Relaxed structures from a DFT study of a regular Si-Si bond near the interface of Si4O5N2 on Si(001)

They can include metastable forms and reference structures, such as a clean host or a free molecule. Learned potentials proposed many of the starting structures, and made any amorphous part.

A reaction's end (FH7N22O54Si154), relaxed in r2SCAN:
238
Lattice="11.5491 0 0 0 11.5491 0 -0.5436 -0.5228 28.8671" pbc="T T T"
O 10.916 7.285 0.157
O 0.424 11.346 0.286
O 3.3 11.314 0.321
F 7.672 0.26 0.526
Si 10.331 11.435 0.488
Si 9.315 3.833 0.595
O 5.146 6.021 0.596
Si 4.942 11.254 0.611
Si 2.195 3.555 0.658
Si 4.573 7.535 0.65
Si 5.189 3.283 0.85
Si 9.477 7.452 1.005
Si 2.273 7.591 1.017
Si 1.853 11.348 1.127
Si 9.615 1.795 1.849
O 5.569 8.079 1.82
Si 9.572 9.591 1.949
Si 5.472 5.243 2.047
Si 1.792 5.528 2.023
Si 5.481 1.453 2.153
Si 1.85 1.827 2.241
Si 9.375 5.523 2.237
Si 5.551 9.67 2.271
Si 1.825 9.423 2.387
Si 7.599 1.74 3.272
Si 11.384 1.876 3.441
Si 7.391 5.613 3.429
Si 11.405 5.565 3.433
Si 7.631 9.662 3.38
Si 3.647 5.568 3.511
Si 11.344 9.46 3.516
Si 3.702 1.739 3.644
Si 3.706 9.575 3.731
Si 7.501 3.657 4.747
Si 7.503 7.624 4.706
Si 7.591 -0.058 4.816
Si 11.359 7.506 4.816
Si 11.373 11.453 4.791
Si 3.702 3.699 4.927
Si 11.39 3.72 4.879
Si 3.705 7.525 4.874
Si 3.648 11.452 5.052
Si 9.411 7.539 6.14
Si 9.483 -0.1 6.195
Si 5.648 3.683 6.225
Si 9.42 3.71 6.173
Si 1.741 7.543 6.189
Si 5.646 7.564 6.187
Si 5.666 11.432 6.221
Si 1.676 -0.111 6.26
Si 1.754 3.698 6.254
Si 9.424 5.639 7.548
Si 1.714 9.481 7.542
Si 9.449 9.486 7.513
Si 1.73 1.787 7.617
Si 5.63 1.772 7.596
Si 9.459 1.799 7.575
Si 1.752 5.643 7.589
Si 5.653 5.637 7.559
Si 5.621 9.49 7.555
Si 3.685 1.76 8.926
Si 7.54 1.767 8.947
Si 3.705 5.644 8.924
Si 11.359 5.642 8.932
Si 3.654 9.503 8.876
Si 7.542 9.497 8.913
Si 11.361 9.492 8.908
Si 11.369 1.786 8.963
Si 7.538 5.639 8.955
Si -0.171 -0.154 10.316
Si 3.663 -0.161 10.288
Si 7.527 -0.152 10.323
Si -0.171 3.704 10.298
Si 3.689 3.685 10.265
Si 7.525 3.689 10.28
Si -0.171 7.596 10.279
Si 3.666 7.606 10.261
Si 7.535 7.591 10.285
Si 1.775 3.666 11.639
Si 5.601 3.693 11.634
Si 9.44 3.652 11.621
Si 9.465 7.615 11.634
Si 5.588 7.669 11.616
Si 1.767 -0.164 11.691
Si 5.568 -0.153 11.666
Si 9.459 -0.148 11.686
Si 1.752 7.568 11.66
Si 9.482 5.621 12.846
Si 5.54 5.703 12.852
Si 5.565 1.765 13.021
Si 1.758 5.595 12.967
Si 1.749 1.762 13.063
Si 9.445 1.768 13.059
Si 1.807 9.47 13.084
Si 5.618 9.532 13.116
Si 9.451 9.502 13.079
Si 7.518 5.78 14.048
Si -0.213 5.444 14.252
Si 3.696 5.68 14.314
Si -0.182 1.714 14.445
Si 7.482 1.73 14.386
Si 3.676 1.818 14.441
Si -0.15 9.426 14.402
Si 3.715 9.466 14.532
Si 7.558 9.631 14.519
Si 7.328 3.864 15.291
Si -0.126 7.37 15.53
Si 7.528 7.555 15.595
Si -0.184 -0.233 15.814
Si 3.737 -0.095 15.823
Si -0.265 3.618 15.838
Si 3.612 3.813 15.752
Si 3.733 7.48 15.879
Si 7.621 -0.01 16.062
Si 9.066 3.863 16.753
Si 5.623 4.448 16.808
Si 9.485 7.09 16.778
Si 1.682 6.883 16.931
Si 1.747 0.178 17.029
H 1.731 1.677 17.046
Si 5.778 6.802 16.952
Si 1.701 4.377 17.066
Si 5.581 -0.041 17.319
N 9.285 5.434 17.412
Si 9.678 -0.039 17.479
O 8.305 2.766 17.789
O 1.363 7.845 18.234
O 5.362 10.11 18.218
N 5.652 1.343 18.439
O 6.041 3.955 18.356
N 9.769 7.637 18.42
O 10.241 1.12 18.531
O 6.278 6.978 18.512
O 9.465 10.238 18.469
Si 6.902 2.6 18.616
O 1.978 3.713 18.552
Si 9.698 6.008 18.948
Si 1.842 -0.055 19.364
Si 9.38 8.937 19.428
O 11.13 5.441 19.457
N 3.558 -0.105 19.623
O 3.409 8.665 19.568
Si 4.423 9.936 19.559
Si 1.8 8.373 19.692
Si 4.539 1.319 19.799
Si 7.132 7.058 19.89
Si 10.864 1.324 20.035
N 1.042 1.486 19.954
Si 1.918 3.038 20.029
N 7.793 8.661 20.023
O 7.404 2.314 20.119
N 8.48 5.918 20.123
N 1.179 9.99 20.058
N 3.48 2.525 20.57
O 1.349 7.1 20.684
O 7.55 -0.308 20.822
Si 0.44 5.697 20.817
O 10.365 9.027 20.77
O 5.404 9.699 20.823
O 10.595 -0.004 20.909
O 10.143 2.505 20.891
H 6.139 6.826 20.939
O 1.322 4.292 20.975
Si 7.008 9.737 21.081
Si 7.045 1.181 21.247
Si -0.11 10.197 21.181
N 5.363 1.163 21.358
Si 9.007 5.638 21.729
N 10.741 5.856 22.027
H 2.896 0.524 22.092
Si 3.869 1.62 22.074
O 8.615 4.15 22.227
Si 9.254 2.67 22.262
O 8.001 1.646 22.465
O 8.096 6.687 22.561
O 7.305 9.261 22.616
O 0.534 10.386 22.669
Si 7.221 7.803 23.322
O 5.635 7.404 23.365
O 3.913 2.074 23.642
O 10.189 2.451 23.555
H 1.247 4.702 23.724
Si 10.953 6.141 23.716
O 10.794 7.727 24.061
Si 1.002 10.89 24.164
H 7.073 4.37 24.331
N 0.852 5.433 24.302
O 3.217 8.062 24.321
O 2.514 -0.07 24.374
O 9.64 5.52 24.462
O 0.054 0.555 24.642
Si 4.699 7.492 24.682
Si 3.566 1.056 24.905
Si 10.476 1.667 24.936
N 7.822 7.734 24.927
N 0.866 9.472 25.106
N 7.109 4.933 25.17
Si 8.379 6.073 25.322
Si 10.894 8.743 25.328
O 4.937 0.323 25.38
O 4.602 6.01 25.38
O 9.773 9.902 25.403
Si 2.177 8.479 25.519
O 9.18 0.913 25.553
N 5.36 8.616 25.809
O 10.967 2.772 25.995
Si 1.342 5.527 25.956
Si 7.043 8.816 26.04
N 7.266 10.542 26.036
O 3.021 1.941 26.143
Si 5.735 5.125 26.169
O 1.792 7.058 26.197
Si 8.904 11.011 26.223
O 2.482 4.461 26.394
Si 5.896 -0.111 26.619
O 2.926 9.354 26.636
O 10.869 7.908 26.709
N 5.104 3.64 26.79
N 8.864 6.147 26.947
Si 3.398 3.276 27.023
N 0 5.245 27.002
Si 4.418 9.087 27.156
O 6.482 1.232 27.388
Si -0.4 3.61 27.358
O 6.294 6.004 27.426
Si 10.456 6.504 27.421
O 7.43 8.365 27.557
N 5.029 10.542 27.83
O 9.296 11.044 27.798
Si 6.07 2.752 27.953
Si 7.622 6.782 27.956
O 0.73 2.826 28.195
O 4.362 7.873 28.203
O 9.902 3.615 28.353
O 7.454 3.389 28.479
H 1.212 7.312 28.527
H 7.021 0.358 28.671
N 3.193 2.984 28.737

A reaction's end (FH7N22O54Si154), relaxed in r2SCAN:
238
Lattice="11.5491 0 0 0 11.5491 0 -0.5436 -0.5228 28.8671" pbc="T T T"
O 10.921 7.243 0.172
O 0.423 11.394 0.254
O 3.351 11.393 0.266
H 6.266 4.01 0.382
Si 9.281 3.726 0.523
Si 5.006 11.327 0.548
Si 10.324 11.4 0.458
Si 2.197 3.644 0.678
O 5.124 6.091 0.726
Si 4.563 7.604 0.681
Si 9.471 7.422 1.001
Si 2.256 7.668 1.004
Si 5.076 3.519 1.075
Si 1.886 11.42 1.066
Si 9.589 1.751 1.825
O 5.515 8.166 1.879
Si 9.567 9.574 1.938
Si 1.73 5.615 2.027
Si 5.5 1.541 2.132
Si 1.862 1.878 2.224
Si 9.271 5.468 2.178
Si 5.317 5.426 2.266
Si 5.54 9.766 2.278
Si 1.828 9.509 2.361
Si 7.589 1.765 3.276
Si 11.377 1.875 3.413
Si 11.317 5.578 3.399
Si 7.627 9.702 3.378
Si 7.349 5.654 3.474
Si 11.346 9.496 3.501
Si 3.709 1.794 3.643
Si 3.493 5.716 3.625
Si 3.686 9.67 3.736
Si 7.491 7.672 4.722
Si 11.36 -0.073 4.791
Si 7.587 -0.025 4.824
Si 7.489 3.686 4.761
Si 11.322 7.532 4.795
Si 11.365 3.733 4.851
Si 3.67 3.761 4.931
Si 3.639 7.652 4.942
Si 3.631 -0.022 5.071
Si 9.395 7.586 6.149
Si 5.655 -0.082 6.227
Si 9.475 -0.066 6.204
Si 1.722 3.724 6.249
Si 5.624 3.716 6.226
Si 9.411 3.735 6.174
Si 1.677 7.601 6.221
Si 5.622 7.61 6.196
Si 1.655 -0.072 6.27
Si 9.415 5.671 7.544
Si 9.437 9.524 7.529
Si 1.704 1.822 7.627
Si 5.615 1.806 7.601
Si 9.449 1.83 7.584
Si 1.729 5.673 7.586
Si 5.638 5.671 7.558
Si 1.674 9.529 7.569
Si 5.607 9.527 7.567
Si 3.668 1.783 8.927
Si 3.687 5.667 8.92
Si 11.344 5.669 8.939
Si 3.634 9.527 8.88
Si 7.529 9.528 8.924
Si 11.335 9.533 8.939
Si 7.527 1.795 8.951
Si 11.352 1.814 8.979
Si 7.527 5.666 8.952
Si -0.187 -0.12 10.341
Si 3.65 -0.138 10.292
Si 7.517 -0.124 10.332
Si -0.181 3.732 10.309
Si 3.679 3.708 10.265
Si 7.518 3.717 10.283
Si -0.18 7.62 10.289
Si 3.655 7.625 10.263
Si 7.528 7.614 10.288
Si 1.769 3.683 11.645
Si 5.593 3.711 11.635
Si 9.43 3.672 11.63
Si 9.456 7.631 11.642
Si 5.58 7.684 11.617
Si 1.76 -0.146 11.701
Si 5.557 -0.136 11.671
Si 9.444 -0.125 11.703
Si 1.746 7.584 11.666
Si 9.477 5.637 12.857
Si 5.536 5.718 12.856
Si 5.561 1.781 13.024
Si 1.757 5.609 12.973
Si 1.748 1.778 13.07
Si 9.439 1.788 13.072
Si 1.806 9.484 13.09
Si 5.614 9.544 13.119
Si 9.446 9.516 13.087
Si 7.512 5.789 14.056
Si -0.212 5.451 14.257
Si 3.697 5.688 14.321
Si 7.476 1.74 14.393
Si 3.677 1.826 14.449
Si -0.15 9.434 14.405
Si -0.181 1.721 14.45
Si 3.716 9.472 14.539
Si 7.554 9.637 14.525
Si 7.327 3.871 15.3
Si -0.119 7.376 15.532
Si 7.528 7.561 15.604
Si -0.178 -0.229 15.819
Si 3.743 -0.09 15.829
Si -0.257 3.621 15.843
Si 3.619 3.819 15.758
Si 3.738 7.484 15.888
Si 7.626 -0.005 16.066
Si 9.074 3.86 16.752
Si 5.629 4.446 16.822
Si 9.493 7.09 16.775
Si 1.687 6.883 16.936
Si 1.755 0.172 17.038
Si 5.784 6.8 16.963
H 1.733 1.67 17.061
Si 1.71 4.374 17.076
Si 5.591 -0.043 17.324
N 9.304 5.432 17.405
Si 9.687 -0.043 17.485
O 8.317 2.764 17.792
O 1.37 7.843 18.241
O 5.381 10.103 18.218
N 5.666 1.336 18.448
O 6.053 3.946 18.367
N 9.789 7.631 18.415
O 10.256 1.109 18.542
O 6.293 6.962 18.52
O 9.469 10.23 18.47
Si 6.918 2.591 18.624
O 1.999 3.697 18.555
Si 9.729 6 18.939
Si 1.863 -0.07 19.373
O 11.162 5.436 19.449
Si 9.393 8.926 19.425
N 3.579 -0.119 19.628
O 3.43 8.652 19.561
Si 4.445 9.923 19.56
Si 1.822 8.362 19.697
Si 4.559 1.306 19.813
Si 7.16 7.032 19.892
Si 10.889 1.306 20.042
N 1.066 1.471 19.959
Si 1.944 3.021 20.034
N 7.811 8.639 20.024
O 7.428 2.289 20.123
N 8.513 5.894 20.113
N 1.203 9.976 20.07
N 3.502 2.51 20.584
O 1.379 7.085 20.686
O 7.57 -0.334 20.836
Si 0.471 5.682 20.813
O 10.38 9.008 20.763
O 5.423 9.678 20.825
O 10.623 -0.021 20.919
O 10.173 2.486 20.898
H 6.172 6.791 20.943
O 1.35 4.278 20.975
Si 7.027 9.71 21.087
Si -0.094 10.171 21.187
Si 7.069 1.159 21.255
N 5.387 1.147 21.369
Si 9.046 5.603 21.715
N 10.777 5.825 22.026
H 2.92 0.502 22.092
Si 3.891 1.598 22.091
O 8.643 4.122 22.222
Si 9.284 2.644 22.27
O 8.031 1.621 22.47
O 8.132 6.648 22.541
O 7.326 9.216 22.616
O 0.529 10.32 22.685
Si 7.255 7.75 23.307
O 5.67 7.35 23.358
O 10.222 2.432 23.561
O 3.929 2.038 23.665
H 1.319 4.679 23.736
Si 10.997 6.092 23.719
O 10.846 7.672 24.086
Si 1.018 10.842 24.166
O 2.514 -0.1 24.349
H 7.083 4.327 24.335
N 0.898 5.397 24.313
O 3.26 8.033 24.331
O 9.686 5.455 24.456
O 0.097 0.529 24.629
Si 4.737 7.453 24.678
Si 3.578 0.993 24.911
Si 10.521 1.634 24.933
N 7.874 7.649 24.902
N 0.924 9.431 25.131
N 7.152 4.865 25.189
O 4.888 0.129 25.303
Si 8.428 6.005 25.316
Si 10.958 8.691 25.347
O 4.639 5.971 25.375
O 9.855 9.857 25.411
O 9.253 0.85 25.541
Si 2.246 8.456 25.549
N 5.42 8.55 25.806
N 7.339 10.422 25.893
O 11.001 2.736 26.007
Si 1.389 5.498 25.968
Si 7.106 8.732 25.999
O 3.09 1.877 26.186
Si 5.769 5.098 26.17
O 1.855 7.027 26.221
Si 8.935 10.953 26.187
Si 6.015 -0.168 26.442
O 2.517 4.409 26.38
O 6.799 1.26 26.621
O 3.02 9.338 26.649
N 5.138 3.604 26.744
O 10.911 7.87 26.735
N 8.898 6.095 26.945
Si 3.438 3.243 27.047
N 0.038 5.22 27.011
Si 4.526 9.085 27.159
Si -0.385 3.588 27.362
Si 10.484 6.466 27.435
Si 6.229 2.498 27.488
O 6.321 5.946 27.452
O 7.484 8.321 27.528
N 5.203 10.541 27.805
O 9.216 10.974 27.797
Si 7.652 6.745 27.947
F 5.127 1.533 28.201
O 0.739 2.825 28.226
O 4.45 7.892 28.233
O 7.486 3.027 28.333
O 9.9 3.615 28.345
H 1.185 7.4 28.521
N 3.208 3.126 28.786

A reaction's end (FH7N22O54Si154), relaxed in HSE06:
238
Lattice="11.5491 0 0 0 11.5491 0 -0.5436 -0.5228 28.8671" pbc="T T T"
O 10.917 7.276 0.153
O 0.417 11.348 0.315
O 3.295 11.31 0.34
F 7.663 0.298 0.544
Si 10.325 11.434 0.51
Si 9.316 3.822 0.598
O 5.148 6.028 0.618
Si 4.936 11.251 0.621
Si 2.195 3.562 0.667
Si 4.573 7.538 0.675
Si 5.174 3.292 0.855
Si 9.482 7.449 1
Si 2.275 7.588 1.044
Si 1.85 11.349 1.143
O 5.567 8.082 1.844
Si 9.614 1.792 1.864
Si 1.798 5.525 2.046
Si 9.572 9.586 1.96
Si 5.467 5.246 2.062
Si 5.475 1.458 2.156
Si 9.379 5.52 2.235
Si 1.854 1.831 2.25
Si 5.547 9.672 2.286
Si 1.823 9.425 2.404
Si 7.595 1.74 3.279
Si 11.386 1.878 3.45
Si 7.395 5.609 3.435
Si 11.404 5.563 3.442
Si 7.631 9.661 3.388
Si 3.649 5.571 3.529
Si 11.341 9.46 3.529
Si 3.703 1.74 3.654
Si 3.704 9.577 3.745
Si 7.505 7.622 4.71
Si 7.591 -0.057 4.822
Si 7.502 3.655 4.754
Si 11.359 7.504 4.824
Si 11.373 11.454 4.797
Si 3.704 3.699 4.938
Si 11.39 3.72 4.888
Si 3.705 7.527 4.886
Si 3.648 11.456 5.063
Si 9.41 7.539 6.145
Si 9.483 -0.098 6.199
Si 5.651 3.683 6.233
Si 9.419 3.71 6.178
Si 1.74 7.543 6.195
Si 5.649 7.565 6.193
Si 5.667 11.433 6.226
Si 1.675 -0.11 6.265
Si 1.755 3.699 6.26
Si 1.714 9.481 7.545
Si 9.449 9.487 7.515
Si 1.729 1.787 7.621
Si 5.632 1.772 7.601
Si 9.459 1.799 7.579
Si 1.753 5.643 7.593
Si 5.654 5.638 7.563
Si 9.424 5.639 7.551
Si 5.623 9.491 7.558
Si 3.685 1.76 8.926
Si 7.542 1.766 8.949
Si 3.706 5.646 8.926
Si 11.359 5.643 8.934
Si 3.655 9.504 8.876
Si 7.544 9.498 8.914
Si 11.361 9.494 8.909
Si 11.369 1.787 8.965
Si 7.539 5.64 8.958
Si -0.17 -0.154 10.316
Si 3.664 -0.161 10.288
Si 7.529 -0.152 10.324
Si -0.17 3.705 10.297
Si 3.69 3.686 10.262
Si 7.526 3.69 10.278
Si -0.17 7.598 10.278
Si 3.666 7.608 10.26
Si 7.537 7.593 10.285
Si 1.776 3.668 11.636
Si 5.603 3.692 11.629
Si 9.442 3.653 11.618
Si 9.467 7.618 11.632
Si 5.588 7.672 11.612
Si 1.768 -0.163 11.689
Si 5.57 -0.153 11.664
Si 9.46 -0.147 11.685
Si 1.751 7.571 11.657
Si 9.485 5.623 12.839
Si 5.54 5.703 12.841
Si 5.567 1.766 13.015
Si 1.76 5.597 12.961
Si 1.75 1.765 13.058
Si 9.447 1.77 13.055
Si 1.806 9.471 13.082
Si 5.619 9.532 13.113
Si 9.451 9.504 13.078
Si 7.518 5.782 14.033
Si -0.21 5.449 14.245
Si 3.7 5.679 14.302
Si -0.181 1.72 14.438
Si 7.483 1.732 14.379
Si 3.678 1.82 14.433
Si -0.15 9.429 14.399
Si 3.716 9.465 14.526
Si 7.558 9.634 14.516
Si 7.331 3.869 15.278
Si -0.124 7.371 15.527
Si 7.531 7.55 15.58
Si 3.614 3.816 15.738
Si -0.185 -0.225 15.805
Si 3.734 -0.093 15.812
Si -0.264 3.626 15.828
Si 3.741 7.474 15.865
Si 7.618 -0.005 16.056
Si 9.065 3.868 16.744
Si 5.625 4.451 16.79
Si 9.483 7.084 16.768
Si 5.786 6.801 16.942
Si 1.692 6.88 16.917
Si 1.746 0.196 17.015
H 1.73 1.695 17.012
Si 1.704 4.377 17.052
Si 5.572 -0.032 17.312
N 9.288 5.434 17.411
Si 9.677 -0.033 17.471
O 8.295 2.764 17.766
O 1.39 7.837 18.224
O 5.355 10.124 18.211
O 6.036 3.952 18.334
N 5.642 1.352 18.426
N 9.755 7.642 18.405
O 9.462 10.239 18.448
O 10.237 1.118 18.531
O 1.975 3.717 18.539
O 6.291 6.983 18.498
Si 6.897 2.601 18.597
Si 9.694 6.019 18.944
Si 1.843 -0.044 19.35
Si 9.38 8.946 19.413
O 11.124 5.461 19.458
N 3.556 -0.094 19.611
O 3.416 8.677 19.567
Si 4.423 9.951 19.553
Si 1.81 8.377 19.68
Si 4.535 1.33 19.787
N 1.041 1.494 19.939
Si 7.138 7.072 19.88
Si 10.867 1.322 20.03
Si 1.915 3.047 20.016
N 7.797 8.675 20.017
N 1.188 9.995 20.038
O 7.402 2.309 20.097
N 8.482 5.936 20.123
N 3.474 2.53 20.561
O 1.353 7.11 20.674
O 10.375 9.033 20.744
O 7.547 -0.302 20.837
Si 0.44 5.712 20.811
O 5.406 9.714 20.812
O 10.612 -0.007 20.901
O 10.146 2.488 20.901
H 6.139 6.846 20.927
O 1.319 4.304 20.958
Si 7.006 9.743 21.078
Si 7.039 1.191 21.234
Si -0.097 10.195 21.166
N 5.359 1.177 21.338
Si 9.011 5.649 21.726
N 10.745 5.875 22.025
H 2.897 0.522 22.079
Si 3.865 1.622 22.061
O 8.634 4.156 22.212
Si 9.251 2.67 22.263
O 7.983 1.668 22.454
O 8.085 6.685 22.559
O 7.292 9.254 22.608
O 0.546 10.373 22.655
Si 7.21 7.8 23.318
O 5.626 7.405 23.369
O 3.92 2.064 23.631
O 10.164 2.439 23.567
H 1.25 4.721 23.713
Si 10.949 6.149 23.716
O 10.791 7.73 24.074
Si 1.002 10.884 24.151
H 7.074 4.368 24.34
N 0.841 5.431 24.303
O 3.219 8.054 24.332
O 2.505 -0.058 24.365
O 9.631 5.53 24.449
O 0.04 0.539 24.62
Si 4.7 7.489 24.692
Si 3.567 1.056 24.897
Si 10.472 1.652 24.94
N 7.808 7.736 24.923
N 0.871 9.469 25.102
N 7.113 4.934 25.175
Si 8.376 6.081 25.315
Si 10.9 8.742 25.341
O 4.926 0.31 25.383
O 4.614 6.01 25.388
O 9.772 9.889 25.435
Si 2.177 8.469 25.524
O 9.187 0.897 25.574
N 5.355 8.613 25.821
O 10.981 2.748 26.001
Si 1.335 5.52 25.954
Si 7.037 8.815 26.044
N 7.261 10.541 26.049
O 3.034 1.949 26.133
Si 5.744 5.125 26.177
O 1.788 7.048 26.195
Si 8.902 11.001 26.247
O 2.477 4.457 26.388
Si 5.883 -0.117 26.624
O 2.923 9.335 26.647
O 10.889 7.901 26.715
N 5.106 3.645 26.799
N 8.87 6.158 26.936
Si 3.399 3.28 27.021
N -0.008 5.233 26.996
Si 4.414 9.079 27.17
O 6.454 1.228 27.395
Si -0.408 3.599 27.358
O 6.307 5.996 27.436
Si 10.461 6.5 27.419
O 7.43 8.361 27.555
N 5.022 10.536 27.841
O 9.29 11.035 27.821
Si 7.632 6.783 27.95
Si 6.057 2.748 27.963
O 0.714 2.837 28.221
O 4.361 7.878 28.23
O 9.881 3.597 28.332
O 7.441 3.363 28.507
H 1.218 7.291 28.551
H 6.993 0.368 28.677
N 3.185 2.994 28.735

A reaction's end (FH7N22O54Si154), relaxed in HSE06:
238
Lattice="11.5491 0 0 0 11.5491 0 -0.5436 -0.5228 28.8671" pbc="T T T"
O 10.912 7.237 0.166
O 0.406 11.399 0.28
O 3.334 11.39 0.285
H 6.231 4.032 0.374
Si 9.268 3.72 0.524
Si 10.31 11.403 0.48
Si 4.987 11.331 0.554
Si 2.179 3.656 0.685
O 5.106 6.102 0.741
Si 4.548 7.614 0.701
Si 9.466 7.423 0.994
Si 2.244 7.671 1.029
Si 5.045 3.53 1.069
Si 1.871 11.424 1.082
Si 9.582 1.756 1.84
O 5.504 8.174 1.894
Si 9.559 9.573 1.948
Si 1.724 5.618 2.048
Si 5.484 1.552 2.129
Si 1.856 1.886 2.232
Si 9.265 5.471 2.176
Si 5.3 5.43 2.272
Si 5.527 9.773 2.288
Si 1.815 9.515 2.378
Si 7.576 1.77 3.276
Si 11.37 1.883 3.422
Si 11.305 5.582 3.407
Si 7.618 9.705 3.383
Si 7.34 5.654 3.473
Si 11.333 9.5 3.515
Si 3.702 1.802 3.648
Si 3.484 5.724 3.639
Si 3.675 9.678 3.746
Si 7.481 7.674 4.722
Si 11.349 -0.066 4.796
Si 7.576 -0.02 4.824
Si 7.479 3.69 4.763
Si 11.312 7.534 4.802
Si 11.354 3.74 4.858
Si 3.662 3.767 4.937
Si 3.629 7.661 4.951
Si 3.621 -0.013 5.077
Si 5.647 -0.076 6.228
Si 9.463 -0.059 6.204
Si 5.616 3.722 6.229
Si 9.399 3.74 6.176
Si 1.666 7.607 6.226
Si 5.614 7.615 6.198
Si 9.383 7.59 6.151
Si 1.644 -0.065 6.272
Si 1.713 3.73 6.252
Si 9.404 5.676 7.544
Si 9.426 9.53 7.526
Si 1.694 1.828 7.628
Si 5.606 1.811 7.601
Si 9.438 1.836 7.585
Si 1.72 5.679 7.588
Si 5.629 5.677 7.558
Si 1.664 9.536 7.569
Si 5.599 9.534 7.566
Si 3.658 1.789 8.924
Si 3.678 5.674 8.919
Si 11.334 5.676 8.937
Si 3.625 9.534 8.877
Si 7.52 9.535 8.922
Si 11.324 9.54 8.935
Si 7.517 1.8 8.951
Si 11.341 1.82 8.977
Si 7.518 5.673 8.951
Si 3.64 -0.132 10.289
Si 7.508 -0.118 10.33
Si 11.352 -0.114 10.337
Si -0.191 3.739 10.304
Si 3.67 3.714 10.26
Si 7.508 3.723 10.278
Si -0.19 7.628 10.283
Si 3.644 7.634 10.258
Si 7.519 7.622 10.284
Si 1.76 3.691 11.638
Si 5.584 3.715 11.627
Si 9.421 3.678 11.623
Si 9.447 7.64 11.636
Si 5.569 7.692 11.61
Si 1.75 -0.139 11.696
Si 5.548 -0.13 11.666
Si 9.435 -0.118 11.698
Si 1.734 7.592 11.659
Si 9.47 5.645 12.845
Si 5.525 5.723 12.841
Si 5.552 1.788 13.016
Si 1.748 5.617 12.963
Si 1.739 1.787 13.062
Si 9.43 1.796 13.064
Si 1.795 9.49 13.084
Si 9.435 9.524 13.081
Si 5.605 9.55 13.113
Si 7.501 5.796 14.037
Si -0.221 5.46 14.246
Si 3.69 5.693 14.306
Si -0.191 1.732 14.44
Si 7.468 1.746 14.383
Si 3.667 1.833 14.437
Si -0.161 9.441 14.399
Si 3.705 9.476 14.529
Si 7.543 9.645 14.518
Si 7.32 3.881 15.283
Si -0.128 7.382 15.525
Si 7.52 7.561 15.585
Si 3.61 3.827 15.741
Si -0.19 -0.216 15.806
Si 3.729 -0.083 15.814
Si -0.268 3.634 15.829
Si 3.736 7.484 15.871
Si 7.612 0.004 16.056
Si 9.062 3.87 16.74
Si 5.62 4.454 16.801
Si 9.48 7.088 16.761
Si 5.781 6.803 16.949
Si 1.686 6.884 16.918
Si 1.743 0.196 17.02
H 1.722 1.695 17.023
Si 1.702 4.38 17.057
Si 5.571 -0.03 17.313
N 9.296 5.436 17.401
Si 9.673 -0.033 17.473
O 8.296 2.766 17.765
O 1.385 7.838 18.226
O 5.362 10.121 18.207
O 6.038 3.947 18.342
N 5.644 1.349 18.43
N 9.762 7.64 18.397
O 9.455 10.236 18.445
O 10.24 1.111 18.537
O 1.983 3.708 18.538
O 6.296 6.973 18.503
Si 6.901 2.596 18.602
Si 9.712 6.016 18.933
Si 1.852 -0.055 19.355
O 11.144 5.46 19.448
Si 9.381 8.939 19.407
N 3.565 -0.103 19.612
O 3.425 8.668 19.556
Si 4.432 9.942 19.55
Si 1.821 8.37 19.68
Si 4.542 1.322 19.796
N 1.053 1.483 19.939
Si 7.153 7.052 19.879
Si 10.879 1.308 20.034
Si 1.928 3.036 20.016
N 7.803 8.659 20.015
N 1.199 9.985 20.045
O 7.414 2.289 20.096
N 8.503 5.917 20.111
N 3.483 2.519 20.57
O 1.37 7.1 20.673
O 10.38 9.019 20.733
O 7.554 -0.323 20.848
Si 0.459 5.702 20.804
O 5.412 9.698 20.81
O 10.628 -0.021 20.906
O 10.163 2.473 20.905
H 6.158 6.816 20.928
O 1.334 4.295 20.954
Si 7.012 9.721 21.082
Si 7.05 1.174 21.238
Si -0.092 10.173 21.167
N 5.369 1.168 21.345
Si 9.037 5.62 21.711
N 10.768 5.851 22.021
H 2.909 0.505 22.075
Si 3.875 1.606 22.074
O 8.651 4.133 22.204
Si 9.268 2.649 22.268
O 7.999 1.649 22.455
O 8.107 6.65 22.538
O 7.3 9.213 22.606
O 0.532 10.314 22.665
Si 7.229 7.753 23.301
O 5.646 7.355 23.36
O 3.922 2.035 23.649
O 10.181 2.423 23.572
H 1.309 4.709 23.721
Si 10.979 6.107 23.717
O 10.824 7.681 24.097
Si 1.006 10.841 24.149
O 2.492 -0.082 24.337
H 7.073 4.327 24.345
N 0.873 5.404 24.31
O 3.247 8.025 24.338
O 9.663 5.471 24.441
O 0.065 0.514 24.603
Si 4.725 7.453 24.686
Si 3.565 1.001 24.899
Si 10.502 1.623 24.936
N 7.845 7.656 24.897
N 0.914 9.433 25.12
N 7.142 4.871 25.194
O 4.866 0.131 25.306
Si 8.41 6.019 25.307
O 4.639 5.974 25.383
Si 10.949 8.696 25.358
O 9.838 9.85 25.447
Si 2.23 8.45 25.549
O 9.245 0.842 25.567
N 5.399 8.554 25.814
N 7.32 10.427 25.91
O 11.005 2.716 26.008
Si 1.368 5.497 25.962
Si 7.085 8.736 26.002
O 3.084 1.894 26.169
Si 5.765 5.101 26.178
O 1.836 7.023 26.218
Si 8.919 10.95 26.214
Si 5.988 -0.167 26.449
O 2.499 4.412 26.372
O 6.766 1.261 26.637
O 10.919 7.868 26.74
O 3 9.327 26.653
N 5.126 3.611 26.753
N 8.89 6.115 26.932
Si 3.424 3.252 27.04
N 0.016 5.212 27.001
Si 4.504 9.085 27.167
Si -0.409 3.582 27.357
Si 10.476 6.467 27.43
Si 6.201 2.496 27.506
O 6.322 5.942 27.46
O 7.464 8.322 27.526
N 5.176 10.544 27.811
O 9.196 10.972 27.823
Si 7.648 6.751 27.94
F 5.093 1.538 28.212
O 0.7 2.84 28.254
O 9.854 3.603 28.311
O 4.428 7.907 28.254
O 7.449 3.004 28.374
H 1.176 7.385 28.542
N 3.181 3.14 28.777
